Relaxed surfaces of ScZr2Ti2N4 (C2/m)

Miller indices refer to the conventional cell with roughly a = 10.6 Å, b = 3.2 Å, c = 7.7 Å, beta = 123.7°. A slab's termination, or an adsorbate's site, needn't be the most stable one. Unless it was free, the lattice is the bulk crystal's, which may come from another functional.

A (31-2) slab (20 N, 5 Sc, 10 Ti and 10 Zr atoms), relaxed in r2SCAN:
45
Lattice="6.7503 0 0 -0.3193 7.1114 0 0 0 24.4105" pbc="T T F"
N 3.283 3.523 7.588
Ti 5.127 4.458 7.628
N 4.54 6.38 7.623
N 1.976 0.65 7.666
Zr 4.097 1.394 7.733
N 0.365 4.898 7.661
Sc 2.447 5.637 7.732
Zr 1.209 2.77 7.765
Ti -0.205 6.886 7.907
Ti 4.431 6.435 9.775
N 4.098 1.34 9.902
N 1.249 2.716 9.913
Zr 3.443 3.536 9.94
N 2.517 5.608 9.915
Sc 2.058 0.593 9.963
Zr 0.333 4.821 9.984
N 6.426 6.99 9.952
Ti 6.086 1.877 10.111
Ti 4.006 1.431 12.026
N 2.095 0.584 12.174
N 5.998 1.951 12.199
Sc 1.307 2.688 12.205
N 3.367 3.426 12.211
N 0.519 4.793 12.236
Zr 2.661 5.591 12.194
Zr 6.384 6.897 12.217
Ti 5.358 3.946 12.385
Ti 3.278 3.5 14.3
Zr 2.281 0.556 14.427
Sc 0.556 4.784 14.448
Zr 5.921 1.841 14.47
N 1.365 2.661 14.497
N 5.266 4.037 14.508
N 2.619 5.498 14.459
N -0.223 6.88 14.495
Ti 4.613 6.054 14.635
Ti 2.5 5.603 16.504
Zr 1.405 2.607 16.646
N 2.249 0.479 16.75
Zr 5.267 3.983 16.677
N 0.638 4.727 16.744
Sc -0.153 6.851 16.679
Ti 4.237 0.919 16.783
N 6.081 1.854 16.822
N 4.505 6.108 16.787

A (201) slab (16 N, 4 Sc, 8 Ti and 8 Zr atoms), relaxed in r2SCAN:
36
Lattice="3.1664 0 0 1.5832 11.5788 0 0 0 26.2138" pbc="T T F"
Ti 3.166 0.824 7.634
N 3.166 11.119 7.788
N 3.166 7.982 8.418
Zr 1.583 9.577 8.419
Sc 1.583 6.44 8.664
N 3.166 4.821 8.892
Zr 1.583 3.298 9.105
N 3.166 1.613 9.436
Ti 1.583 0.233 9.825
Ti 3.166 8.14 10.529
N 1.583 6.784 10.778
Zr 3.166 5.226 11.194
N 1.583 3.576 11.314
Sc 3.166 2.009 11.592
N 1.583 0.414 11.866
Zr 1.583 10.353 12.102
N 3.166 8.781 12.471
Ti 1.583 7.408 12.799
Ti 1.583 3.761 13.415
N 3.166 2.389 13.743
Zr 1.583 0.816 14.112
N 1.583 10.756 14.347
Sc 3.166 9.161 14.622
N 1.583 7.594 14.9
Zr 3.166 5.944 15.02
N 1.583 4.386 15.436
Ti 3.166 3.029 15.685
Ti 1.583 10.937 16.388
N 3.166 9.557 16.778
Zr 1.583 7.872 17.108
N 3.166 6.348 17.322
Sc 1.583 4.73 17.55
Zr 1.583 1.592 17.795
N 3.166 3.187 17.796
N 3.166 0.05 18.426
Ti 3.166 10.345 18.58

A (001) slab (8 N, 2 Sc, 4 Ti and 4 Zr atoms), relaxed in r2SCAN:
18
Lattice="3.1664 0 0 -1.5832 5.3025 0 0 0 26.4571" pbc="T T F"
Ti 0 2.689 7.602
N 1.583 3.97 7.923
Zr 1.583 0.141 8.563
N 0 1.717 9.281
Sc 1.583 3.152 10.028
N 0 4.613 10.643
Zr 0 0.775 11.371
N 1.583 2.279 11.999
Ti 0 3.604 12.486
Ti 1.583 1.698 13.972
N 0 3.024 14.459
Zr 1.583 4.527 15.086
N 1.583 0.69 15.814
Sc 0 2.151 16.429
N 1.583 3.585 17.176
Zr 0 5.161 17.894
N 0 1.333 18.535
Ti 1.583 2.613 18.855

A (203) slab (28 N, 7 Sc, 14 Ti and 14 Zr atoms), relaxed in r2SCAN:
63
Lattice="3.1664 0 0 1.5832 21.2133 0 0 0 25.9511" pbc="T T F"
N 3.166 19.512 7.522
Ti 1.583 18.161 7.575
Zr 1.583 21.124 7.844
N 1.583 1.499 7.963
Sc 3.166 3.086 8.186
N 1.583 4.659 8.376
N 1.583 7.886 8.6
Zr 3.166 6.205 8.777
Ti 3.166 9.168 8.805
N 1.583 14.248 9.044
Ti 3.166 12.925 9.134
Zr 3.166 15.886 9.226
N 1.583 17.643 9.438
Sc 3.166 19.234 9.777
N 1.583 20.829 9.935
Zr 1.583 1.243 10.293
N 3.166 2.851 10.312
Ti 1.583 4.243 10.443
Ti 1.583 7.897 10.762
N 3.166 9.285 10.791
Zr 1.583 10.915 10.93
N 3.166 12.568 11.073
Sc 1.583 14.158 11.313
N 3.166 15.739 11.462
Zr 1.583 17.359 11.719
N 3.166 18.978 11.906
Ti 1.583 20.393 11.999
Ti 3.166 2.863 12.434
N 1.583 4.271 12.484
Zr 3.166 5.88 12.587
N 1.583 7.514 12.776
Sc 3.166 9.101 12.976
N 1.583 10.687 13.176
Zr 3.166 12.322 13.364
N 1.583 13.93 13.467
Ti 3.166 15.338 13.517
Ti 3.166 19.022 13.952
N 1.583 20.437 14.045
Zr 1.583 0.842 14.232
N 3.166 2.463 14.489
Sc 1.583 4.044 14.638
N 3.166 5.633 14.878
Zr 1.583 7.286 15.021
N 3.166 8.917 15.16
Ti 1.583 10.304 15.189
Ti 1.583 13.959 15.508
N 3.166 15.351 15.64
Zr 1.583 16.958 15.658
N 3.166 18.586 16.016
Sc 1.583 20.181 16.174
N 1.583 0.559 16.513
Zr 3.166 2.315 16.726
Ti 3.166 5.277 16.817
N 1.583 3.953 16.907
Ti 3.166 9.033 17.146
Zr 3.166 11.996 17.174
N 1.583 10.316 17.351
N 1.583 13.543 17.575
Sc 3.166 15.116 17.765
N 1.583 16.702 17.988
Zr 3.166 18.291 18.107
Ti 1.583 0.041 18.376
N 1.583 19.903 18.429

A (101) slab (20 N, 5 Sc, 10 Ti and 10 Zr atoms), relaxed in r2SCAN:
45
Lattice="3.1664 0 0 0 16.2456 0 0 0 23.7464" pbc="T T F"
N 1.583 14.633 7.502
N 1.583 1.662 7.596
N 1.583 8.135 7.629
Zr 0 0.058 7.656
Sc 0 3.288 7.653
N 1.583 4.885 7.683
Ti 0 9.429 7.712
Ti 0 13.301 7.701
Zr 0 6.469 7.952
N 0 9.762 9.676
Zr 1.583 11.407 9.659
N 0 13.069 9.659
N 0 0.016 9.771
N 0 3.275 9.785
Ti 1.583 4.678 9.786
Ti 1.583 8.372 9.78
Sc 1.583 14.667 9.784
Zr 1.583 1.672 9.928
N 1.583 4.919 11.807
Zr 0 6.531 11.775
N 1.583 8.181 11.823
Ti 0 3.507 11.883
Sc 0 9.783 11.873
N 1.583 11.385 11.924
N 1.583 14.647 11.939
Ti 0 16.059 11.863
Zr 0 13.034 11.972
Zr 1.583 1.648 13.818
N 0 0.045 13.961
N 0 3.304 13.975
Sc 1.583 4.898 13.963
Ti 1.583 11.194 13.966
Ti 1.583 14.888 13.96
N 0 6.496 14.087
Zr 1.583 8.159 14.088
N 0 9.804 14.071
Zr 0 13.097 15.794
Ti 0 6.265 16.045
Ti 0 10.137 16.035
Sc 0 0.032 16.093
N 1.583 1.658 16.15
Zr 0 3.262 16.09
N 1.583 11.431 16.117
N 1.583 14.681 16.064
N 1.583 4.933 16.244

A (31-3) slab (24 N, 6 Sc, 12 Ti and 12 Zr atoms), relaxed in r2SCAN:
54
Lattice="7.1186 0 0 2.4154 7.732 0 0 0 26.1149" pbc="T T F"
Ti 6.665 3.339 7.575
N 1.433 3.867 7.574
Zr 3.547 4.465 7.81
N 5.802 5.099 7.922
Sc 7.915 5.8 8.21
N 2.966 6.496 8.263
Zr 5.127 7.153 8.613
N 4.856 0.049 8.72
Ti 6.805 0.535 8.771
N 6.472 2.48 9.434
Ti 4.477 1.881 9.467
Zr 1.516 3.054 9.647
N 3.665 3.854 9.839
Sc 5.831 4.492 10.113
N 7.956 5.176 10.294
Zr 2.956 5.959 10.547
N 5.179 6.506 10.682
Ti 7.224 7.076 10.75
Ti 2.332 0.664 11.449
N 4.351 1.236 11.46
Zr 6.548 1.814 11.631
N 1.576 2.535 11.893
Sc 3.7 3.231 12.041
N 5.844 3.897 12.264
Zr 7.991 4.64 12.499
N 3.076 5.216 12.688
Ti 5.093 5.804 12.664
N 4.649 7.678 13.427
Ti 2.631 7.09 13.451
Zr 4.436 0.522 13.616
N 6.583 1.265 13.851
Sc 1.609 1.931 14.074
N 3.733 2.627 14.222
Zr 5.88 3.348 14.484
N 8.076 3.926 14.655
Ti 2.977 4.498 14.666
Ti 7.619 5.818 15.365
N 2.545 6.388 15.433
Zr 4.768 6.934 15.568
N 6.887 7.718 15.82
Sc 6.596 0.67 16.002
N 1.643 1.308 16.275
Zr 3.793 2.108 16.468
Ti 7.95 3.281 16.648
N 5.955 2.682 16.68
Ti 5.622 4.627 17.344
N 7.571 5.113 17.395
Zr 2.598 5.741 17.502
N 4.758 6.398 17.852
Sc 6.927 7.094 17.905
N 6.626 0.063 18.193
Zr 1.762 0.697 18.305
N 3.876 1.295 18.541
Ti 5.762 1.823 18.54

A (31-4) slab (28 N, 7 Sc, 14 Ti and 14 Zr atoms), relaxed in r2SCAN:
63
Lattice="7.1186 0 0 -2.5906 9.2314 0 0 0 27.232" pbc="T T F"
Ti -0.58 4.034 7.658
N 1.383 4.465 7.718
Zr 3.499 5.032 8.051
N -1.34 5.679 8.317
Sc 0.788 6.283 8.726
N 2.946 6.944 8.933
Ti 4.527 2.284 9.167
N -0.667 2.837 9.248
Zr -2.013 7.522 9.422
Zr 1.46 3.356 9.604
N 0.14 8.106 9.661
Ti 2.094 8.558 9.831
N 3.688 3.988 9.932
Sc 5.808 4.645 10.369
N 0.834 5.226 10.656
Ti 2.355 0.527 10.789
N 4.37 1.105 10.87
Zr 2.959 5.922 11.055
Zr 6.536 1.668 11.202
N 5.169 6.465 11.318
Ti 0.108 6.995 11.497
N 1.573 2.3 11.634
Sc 3.703 2.927 11.948
N 5.84 3.547 12.297
Ti 4.738 8.127 12.46
N -0.347 8.679 12.594
Zr 0.872 4.207 12.672
Zr 1.845 9.209 12.886
N 3.072 4.745 12.991
Ti 5.092 5.335 13.099
N 6.58 0.631 13.281
Sc 1.598 1.258 13.616
N 3.735 1.884 13.951
Ti 2.632 6.412 14.133
N 4.652 7.003 14.241
Zr 5.88 2.539 14.346
N 0.953 3.068 14.638
Zr -0.267 7.54 14.56
Ti 2.986 3.62 14.772
N 1.884 8.2 14.935
Sc 4.021 8.82 15.284
N 1.623 0.216 15.598
Ti 0.497 4.752 15.735
N 2.555 5.282 15.914
Zr 3.778 0.848 16.03
Zr 4.765 5.826 16.177
N 5.945 1.41 16.362
Ti 0.841 1.989 16.443
N -0.229 6.522 16.576
Sc 1.916 7.102 16.863
N 4.036 7.76 17.3
Ti 5.63 3.189 17.401
N 0.466 3.641 17.571
Zr -0.854 8.391 17.628
Zr 2.619 4.225 17.81
N 1.272 8.91 17.984
Ti 5.788 0.232 18.065
N 4.778 4.803 18.299
Sc -0.182 5.465 18.506
N 1.946 6.068 18.915
Zr 4.225 6.716 19.181
N -0.777 7.282 19.514
Ti 1.186 7.713 19.574
